Relaxed point defects in ScNb4C4 (C2/m)

Each is one defect in a periodic cell, named by the atoms that it adds and removes. Nearby atoms may have rearranged, and its site needn't be the most stable one. Unless it was free, the lattice is the bulk crystal's, which may come from another functional.

One C vacancy (C31Nb32Sc8), relaxed in r2SCAN:
71
Lattice="3.889 -6.3224 -6.7468 -3.889 -6.3224 6.7468 -2.8284 0 -13.4469" pbc="T T T"
Nb 0.15 -6.322 -14.769
C -1.317 -7.905 -14.148
C -1.317 -4.74 -14.148
C 0.972 -6.322 -12.778
Nb -0.481 -7.898 -12.174
Nb -0.481 -4.747 -12.174
C -1.867 -9.513 -11.41
C -1.872 -6.322 -11.404
C -1.867 -3.131 -11.41
Nb -3.247 -11.073 -10.825
Nb -3.233 -7.914 -10.845
Nb 2.053 -6.322 -10.849
Nb -3.233 -4.73 -10.845
Nb -3.247 -1.572 -10.825
Nb -0.995 -9.487 -9.341
Nb -0.998 -6.322 -9.342
Nb -0.995 -3.158 -9.341
C -2.347 -11.065 -8.779
C -2.36 -7.896 -8.781
C 2.942 -6.322 -8.796
C -2.36 -4.749 -8.781
C -2.347 -1.58 -8.779
Nb -3.826 -6.322 -8.215
Nb -3.753 -9.461 -8.018
Nb 1.554 -7.899 -8.022
Nb 1.554 -4.746 -8.022
Nb -3.753 -3.184 -8.018
C 0.085 -9.476 -7.411
C -5.202 -7.905 -7.396
C 0.071 -6.322 -7.413
C -5.202 -4.74 -7.396
C 0.085 -3.169 -7.411
Sc -1.417 -11.064 -6.719
Sc -1.394 -7.921 -6.739
Sc -6.701 -6.322 -6.701
Sc -1.394 -4.724 -6.739
Sc -1.417 -1.581 -6.719
C -2.924 -9.458 -6.024
C 2.38 -7.898 -6.04
C 2.38 -4.747 -6.04
C -2.924 -3.187 -6.024
Nb 0.911 -9.476 -5.411
Nb -4.39 -7.935 -5.39
Nb 0.902 -6.322 -5.419
Nb -4.39 -4.71 -5.39
Nb 0.911 -3.169 -5.411
C -0.479 -11.07 -4.664
C -0.495 -7.89 -4.656
C -0.495 -4.755 -4.656
C -0.479 -1.575 -4.664
C -5.759 -6.322 -4.649
Nb -1.853 -9.463 -4.107
Nb -1.853 -3.182 -4.107
Nb -1.803 -6.322 -3.992
Nb 0.407 -11.058 -2.621
Nb 0.43 -7.918 -2.613
Nb -4.859 -6.322 -2.595
Nb 0.43 -4.726 -2.613
Nb 0.407 -1.587 -2.621
C -0.939 -6.322 -2.056
C -0.952 -9.487 -2.046
C -0.952 -3.158 -2.046
Nb -2.341 -7.924 -1.266
Nb -2.341 -4.721 -1.266
C -3.798 -6.322 -0.665
Sc 0.002 -9.492 -0.002
Sc 0.004 -6.322 -0.01
Sc 0.002 -3.153 -0.002
C -1.506 -7.905 0.709
C -1.506 -4.74 0.709
Nb -2.965 -6.322 1.317
